Relaxed structures: I4/mmm In(101) on C2/m TiO(20-1)

8 cells of In(101) on 3 of TiO(20-1), with [010] along [1-12]; the film is strained by +3.7% and −1.7% in the plane and −1.3% along its normal. The learned potential PET-MAD placed the film on the substrate, for up to three pairs of terminations. DFT then relaxed up to 6 Å on each side of the interface, with the rest of the substrate held and the rest of the film rigid, and the same atoms of each slab alone.

The interface (In40O45Ti45), relaxed in r2SCAN+rVV10:
130
Lattice="-2.0641 6.2722 0 -10.3206 -6.2722 0 0 0 38.4" pbc="T T F"
O -10.327 -6.244 7.487
O -8.26 -4.412 7.497
O -10.329 -2.146 7.517
O -6.201 -2.146 7.517
O -8.263 0.028 7.487
O -4.134 0.028 7.487
O -6.196 1.86 7.497
O -2.068 1.86 7.497
O -4.137 4.126 7.517
Ti -10.327 -4.108 7.628
Ti -10.325 -0.237 7.592
Ti -6.197 -0.237 7.592
Ti -2.069 -0.237 7.592
Ti -8.263 2.164 7.628
Ti -4.135 2.164 7.628
Ti -8.261 -4.218 9.556
Ti -10.323 -2.222 9.56
Ti -6.195 -2.222 9.56
O -8.26 -2.133 9.647
O -4.131 -2.133 9.647
O -10.323 -0.079 9.562
O -6.195 -0.079 9.562
O -2.067 -0.079 9.562
Ti -8.26 -0.031 9.573
Ti -4.132 -0.031 9.573
Ti -6.197 2.054 9.556
Ti -2.068 2.054 9.556
Ti -4.131 4.051 9.56
O -2.067 4.139 9.647
Ti -2.068 6.241 9.573
Ti -10.323 -4.331 11.523
Ti -8.259 1.941 11.523
Ti -4.131 1.941 11.523
O -8.259 -4.203 11.637
O -10.321 -2.2 11.644
O -6.192 -2.2 11.644
O -8.263 -0.066 11.645
O -4.135 -0.066 11.645
O -6.195 2.069 11.637
O -2.067 2.069 11.637
O -4.128 4.072 11.644
O -2.071 6.206 11.645
Ti -8.257 -2.075 11.754
Ti -4.128 -2.075 11.754
Ti -2.064 4.197 11.754
O -10.324 -4.256 13.628
O -8.259 2.017 13.627
O -4.129 2.021 13.63
Ti -8.258 -4.189 13.693
Ti -10.327 -2.14 13.688
Ti -6.194 -2.135 13.687
Ti -8.263 -0.103 13.662
Ti -4.132 -0.095 13.66
O -10.327 -0.034 13.736
O -6.196 -0.027 13.75
O -2.066 -0.027 13.743
Ti -6.196 2.085 13.695
Ti -2.064 2.092 13.699
Ti -4.129 4.135 13.686
Ti -2.066 6.169 13.652
Ti -8.262 -2.234 15.556
Ti -4.136 -2.227 15.558
Ti -2.068 4.039 15.607
O -8.266 -4.2 15.741
O -4.133 -0.106 15.75
O -6.205 2.079 15.748
O -2.067 6.153 15.718
O -10.327 -2.016 15.768
O -6.198 -2.006 15.77
O -8.26 -0.121 15.754
Ti -10.315 0.119 15.849
O -2.057 2.083 15.765
O -4.132 4.27 15.752
Ti -6.197 0.12 15.866
Ti -2.076 0.137 15.851
O -8.27 -2.093 17.603
O -4.132 -2.059 17.602
Ti -10.332 -6.207 17.743
O -8.271 2.068 17.725
O -4.128 2.099 17.717
O -2.079 4.222 17.681
O -10.31 -4.221 17.796
Ti -8.27 -4.177 17.812
Ti -8.278 0.038 17.799
Ti -4.118 0.079 17.796
Ti -6.196 2.13 17.817
Ti -4.131 4.143 17.814
Ti -10.339 -2.177 17.859
Ti -6.197 -2.145 17.859
Ti -2.061 2.148 17.866
In -10.531 -0.035 19.939
In -6.186 0.001 19.891
In -1.879 -0.026 19.938
In -8.382 -2.171 20.364
In -4.053 -2.08 20.358
In -8.312 2.047 20.397
In -3.971 2.126 20.463
In -11.336 -3.129 20.601
In -11.014 -0.684 22.875
In -1.976 -0.016 22.933
In -5.356 0.653 22.922
In -9.921 -3.948 23.085
In -7.648 -1.544 23.131
In -2.985 3.21 23.143
In -4.293 -2.452 23.214
In -8.705 1.502 23.205
In -6.21 -2.867 25.654
In -9.564 -2.083 25.654
In -3.888 -0.515 25.654
In -7.242 0.269 25.654
In -10.597 1.053 25.654
In -1.566 1.837 25.654
In -4.92 2.621 25.654
In -2.598 4.973 25.654
In -10.399 -5.739 28.246
In -8.077 -3.387 28.246
In -11.431 -2.603 28.246
In -5.755 -1.035 28.246
In -9.109 -0.251 28.246
In -3.433 1.317 28.246
In -6.787 2.101 28.246
In -4.465 4.453 28.246
In -9.942 -3.883 30.934
In -4.266 -2.315 30.934
In -7.62 -1.531 30.934
In -10.974 -0.747 30.934
In -1.943 0.037 30.934
In -5.298 0.821 30.934
In -8.652 1.605 30.934
In -2.975 3.173 30.934

The strained slab of I4/mmm In(101) alone (In40), relaxed in r2SCAN+rVV10:
40
Lattice="-2.0641 6.2722 0 -10.3206 -6.2722 0 0 0 24" pbc="T T F"
In -8.211 -3.429 6.735
In -5.896 -1.071 6.738
In -9.252 -0.293 6.736
In -0.219 0.503 6.73
In -3.572 1.288 6.735
In -6.926 2.064 6.731
In -1.249 3.636 6.741
In -4.606 4.424 6.742
In -10.098 -3.864 9.409
In -4.409 -2.318 9.41
In -7.771 -1.547 9.408
In -11.138 -0.723 9.41
In -2.086 0.026 9.408
In -5.451 0.813 9.409
In -8.788 1.591 9.411
In -3.12 3.156 9.413
In -8.612 -5.179 11.991
In -6.29 -2.827 11.991
In -9.644 -2.043 11.991
In -3.968 -0.475 11.991
In -7.322 0.309 11.991
In -1.646 1.877 11.991
In -5 2.661 11.991
In -2.678 5.013 11.991
In -10.479 -5.7 14.583
In -8.157 -3.348 14.583
In -11.511 -2.564 14.583
In -5.835 -0.996 14.583
In -9.189 -0.212 14.583
In -3.513 1.356 14.583
In -6.867 2.14 14.583
In -4.545 4.492 14.583
In -10.022 -3.844 17.27
In -4.345 -2.276 17.27
In -7.7 -1.492 17.27
In -11.054 -0.707 17.27
In -2.023 0.076 17.27
In -5.378 0.86 17.27
In -8.732 1.644 17.27
In -3.055 3.213 17.27

The interface (In40O45Ti45), relaxed in r2SCAN+rVV10:
130
Lattice="-2.0641 6.2722 0 -10.3206 -6.2722 0 0 0 38.4" pbc="T T F"
O -10.329 -4.324 7.304
O -8.264 -2.161 7.286
O -4.135 -2.161 7.286
O -8.265 1.949 7.304
O -4.137 1.949 7.304
O -2.071 4.112 7.286
Ti -8.268 -4.246 7.633
Ti -8.269 -0.141 7.615
Ti -4.141 -0.141 7.615
Ti -6.204 2.026 7.633
Ti -2.076 2.026 7.633
Ti -2.076 6.131 7.615
Ti -10.328 -2.205 7.693
Ti -6.199 -2.205 7.693
Ti -4.135 4.067 7.693
Ti -10.321 -4.226 9.536
Ti -10.325 -0.167 9.487
Ti -6.197 -0.167 9.487
Ti -2.069 -0.167 9.487
Ti -8.257 2.046 9.536
Ti -4.128 2.046 9.536
O -8.256 -4.298 9.63
O -10.331 -2.19 9.625
O -6.203 -2.19 9.625
O -8.262 -0.076 9.626
O -4.133 -0.076 9.626
O -6.192 1.974 9.63
O -2.064 1.974 9.63
O -4.139 4.082 9.625
O -2.069 6.196 9.626
O -10.32 -0.119 11.62
O -6.192 -0.119 11.62
O -2.063 -0.119 11.62
Ti -8.263 -4.288 11.671
Ti -10.32 -2.236 11.651
O -8.257 -2.181 11.74
Ti -6.192 -2.236 11.651
O -4.129 -2.181 11.74
Ti -8.255 -0.063 11.685
Ti -4.127 -0.063 11.685
Ti -6.199 1.984 11.671
Ti -2.07 1.984 11.671
Ti -4.128 4.036 11.651
O -2.065 4.091 11.74
Ti -2.063 6.209 11.685
Ti -10.323 -4.377 13.576
Ti -8.256 1.894 13.572
Ti -4.13 1.895 13.576
O -8.257 -4.17 13.715
O -10.322 -2.246 13.706
O -6.192 -2.248 13.708
O -8.254 -0.075 13.715
O -4.122 -0.073 13.719
O -6.192 2.103 13.72
O -2.066 2.102 13.72
O -4.129 4.027 13.711
O -2.068 6.201 13.72
Ti -8.256 -2.054 13.855
Ti -4.128 -2.054 13.857
Ti -2.067 4.221 13.859
O -10.32 -4.233 15.693
O -8.253 2.036 15.693
O -4.128 2.037 15.695
Ti -8.255 -4.127 15.814
Ti -10.318 -2.128 15.765
Ti -6.19 -2.13 15.77
Ti -8.253 -0.095 15.76
Ti -4.121 -0.099 15.764
Ti -6.189 2.151 15.822
Ti -2.063 2.152 15.821
Ti -4.133 4.147 15.775
Ti -2.07 6.187 15.766
O -10.311 -0.009 15.852
O -6.184 -0.015 15.857
O -2.06 -0.002 15.904
O -10.3 -1.954 17.78
O -6.188 -1.976 17.779
O -8.234 -0.171 17.778
O -4.145 -0.179 17.775
Ti -2.048 3.995 17.837
O -4.097 4.311 17.774
O -2.04 6.094 17.783
O -8.259 -4.213 17.861
Ti -8.255 -2.271 17.853
Ti -4.139 -2.269 17.895
Ti -10.351 0.173 17.91
Ti -6.216 0.172 17.917
O -6.179 2.067 17.874
O -2.064 2.065 17.862
Ti -2.098 0.162 18.02
In -3.853 1.632 20.5
In -2.809 -1.542 20.631
In -0.529 0.979 20.558
In -7.385 2.617 20.572
In -8.597 -2.875 20.759
In -6.295 -0.492 20.783
In -9.639 0.264 20.762
In -1.6 4.079 20.766
In -4.317 -0.213 23.221
In -5.368 2.878 23.23
In -3.092 5.336 23.247
In -9.071 -4.825 23.275
In -6.653 -2.485 23.282
In -10.063 -1.697 23.28
In -7.774 0.682 23.275
In -2.076 2.149 23.251
In -7.15 -4.304 25.835
In -10.504 -3.52 25.835
In -4.828 -1.952 25.835
In -8.182 -1.168 25.835
In -11.536 -0.384 25.835
In -2.506 0.4 25.835
In -5.86 1.184 25.835
In -3.538 3.536 25.835
In -8.637 -3 28.426
In -2.961 -1.431 28.426
In -6.315 -0.647 28.426
In -9.669 0.137 28.426
In -0.639 0.921 28.426
In -3.993 1.705 28.426
In -7.347 2.489 28.426
In -1.671 4.057 28.426
In -9.095 -4.856 31.114
In -6.773 -2.504 31.114
In -10.127 -1.72 31.114
In -4.45 -0.152 31.114
In -7.805 0.632 31.114
In -2.128 2.2 31.114
In -5.482 2.985 31.114
In -3.16 5.337 31.114
